Relaxed surfaces of La2MgN2Mn2P2 (I4/mmm)

Miller indices refer to the conventional cell with roughly a = 4.1 Å, c = 17.3 Å. A slab's termination, or an adsorbate's site, needn't be the most stable one. Unless it was free, the lattice is the bulk crystal's, which may come from another functional.

A (001) slab (8 La, 4 Mg, 8 Mn, 8 N and 8 P atoms, net moment 0.8 μB), relaxed in r2SCAN with the first 16 atoms held:
36
Lattice="4.1025 0 0 0 8.2051 0 0 0 32.3836" pbc="T T F"
P 2.051 2.051 12.619
P 2.051 6.154 12.619
Mn 2.051 0 13.976
Mn 0 2.051 13.976
Mn 2.051 4.103 13.976
Mn 0 6.154 13.976
P 0 0 15.333
P 0 4.103 15.333
La 2.051 2.051 17.051
La 2.051 6.154 17.051
Mg 0 0 18.591
N 2.051 0 18.591
N 0 2.051 18.591
Mg 0 4.103 18.591
N 2.051 4.103 18.591
N 0 6.154 18.591
La 0 0.169 7.853
La 0 3.934 7.853
N 0 6.154 8.202
Mg 2.051 6.154 8.998
N 2.051 4.144 9.382
N 2.051 8.164 9.382
N 0 2.051 9.639
Mg 2.051 2.051 9.596
La 0 0.114 11.102
La 0 3.989 11.102
La 2.051 2.051 20.172
La 2.051 6.154 20.173
P 0 0 21.789
P 0 4.103 21.789
Mn 2.051 0 23.124
Mn 0 2.051 23.125
Mn 2.051 4.103 23.124
Mn 0 6.154 23.125
P 2.051 2.051 24.221
P 2.051 6.154 24.221

A (105) slab (16 La, 8 Mg, 16 Mn, 16 N and 16 P atoms), relaxed in r2SCAN with the first 30 atoms held:
72
Lattice="8.2051 0 0 -2.0513 13.7985 0 0 0 26.6178" pbc="T T F"
P 0 2.18 11.614
P 4.103 2.18 11.614
La 0 13.304 11.709
La 4.103 13.304 11.709
N 0 10.749 11.937
Mg 2.051 10.749 11.937
N 4.103 10.749 11.937
Mg 6.154 10.749 11.937
La 0 8.194 12.164
La 4.103 8.194 12.164
P 2.051 5.52 12.259
P 6.154 5.52 12.259
Mn 2.051 3.088 12.623
Mn 6.154 3.088 12.623
N 2.051 9.224 13.309
N 6.154 9.224 13.309
Mn 0 1.563 13.995
Mn 4.103 1.563 13.995
P 2.051 12.929 14.358
P 6.154 12.929 14.358
La 0 10.255 14.454
La 4.103 10.255 14.454
N 0 7.7 14.681
Mg 2.051 7.7 14.681
N 4.103 7.7 14.681
Mg 6.154 7.7 14.681
La 0 5.145 14.908
La 4.103 5.145 14.908
P 2.051 2.471 15.004
P 6.154 2.471 15.004
N -0.001 1.899 8.108
Mn -0.001 7.52 8.743
Mn 4.105 7.452 8.7
La 1.87 2.498 8.926
La 6.334 2.5 8.927
P 4.105 5.07 8.889
P -0.002 5.177 8.977
Mg -0.001 0.051 9.099
Mg 2.051 13.714 9.322
N 2.124 0.191 9.404
N 6.08 0.193 9.407
P 2.069 8.478 9.477
P 6.138 8.491 9.484
La -0.009 11.064 9.502
La 4.11 11.056 9.503
Mn 2.068 6.049 9.849
Mn 6.138 6.055 9.854
N 2.05 11.991 10.302
N 6.154 12.113 10.287
Mn 0 4.625 11.308
Mn 4.102 4.595 11.26
Mn 2.051 0.025 15.31
Mn 6.154 0.055 15.358
N 2.051 6.334 16.329
N 6.155 6.456 16.314
Mn 2.067 12.394 16.763
Mn 6.137 12.399 16.769
La 0.009 7.384 17.116
La 4.095 7.392 17.115
P 2.067 9.957 17.133
P 6.136 9.97 17.14
N -0.073 4.458 17.214
N 4.176 4.456 17.211
Mg 6.153 4.733 17.295
Mg 2.052 4.597 17.518
P 0.002 13.271 17.641
La 3.922 2.15 17.691
La 0.18 2.151 17.693
P 4.1 13.378 17.729
Mn 0.001 10.928 17.874
Mn 4.1 10.996 17.917
N 2.051 2.75 18.51

A (107) slab (10 La, 5 Mg, 10 Mn, 10 N and 10 P atoms, net moment 0.8 μB), relaxed in r2SCAN with the first 17 atoms held:
45
Lattice="4.1025 0 0 -2.0513 17.07 0 0 0 27.3194" pbc="T T F"
P 0 1.762 11.67
Mn 0 4.221 11.702
N 2.051 11.894 12.257
Mn 2.051 2.496 12.812
P 2.051 4.955 12.844
La 0 7.61 13.18
N 0 10.168 13.366
Mg 2.051 10.168 13.366
La 0 12.726 13.553
Mn 0 0.77 13.921
P 2.051 15.381 13.888
N 2.051 8.443 14.475
Mn 0 16.115 15.03
P 2.051 1.504 15.062
La 0 4.159 15.398
N 0 6.717 15.585
Mg 2.051 6.717 15.585
N 0 1.911 7.821
La 2.051 2.539 8.554
La 0 14.654 8.647
Mg 0 0.177 8.944
N 2.051 0.082 9.27
P 0 5.114 9.485
Mn 0 7.462 9.659
N 2.051 15.216 9.806
N 0 12.958 10.159
Mn 2.051 5.861 10.536
P 2.051 8.336 10.561
Mg 2.051 13.33 10.73
La 0 10.783 10.954
La 0 16.45 11.321
La 0 9.41 15.765
P 2.051 12.003 16.009
Mn 2.051 14.434 16.175
N 2.051 5.005 16.883
Mn 0 12.744 17.231
La 0 0.587 17.297
P 0 15.263 17.257
N 0 2.735 17.777
Mg 2.051 3.205 17.773
La 0 6.129 17.877
P 2.051 8.472 18.281
Mn 2.051 11.009 18.32
Mn 0 9.359 19.201
P 0 11.672 19.351
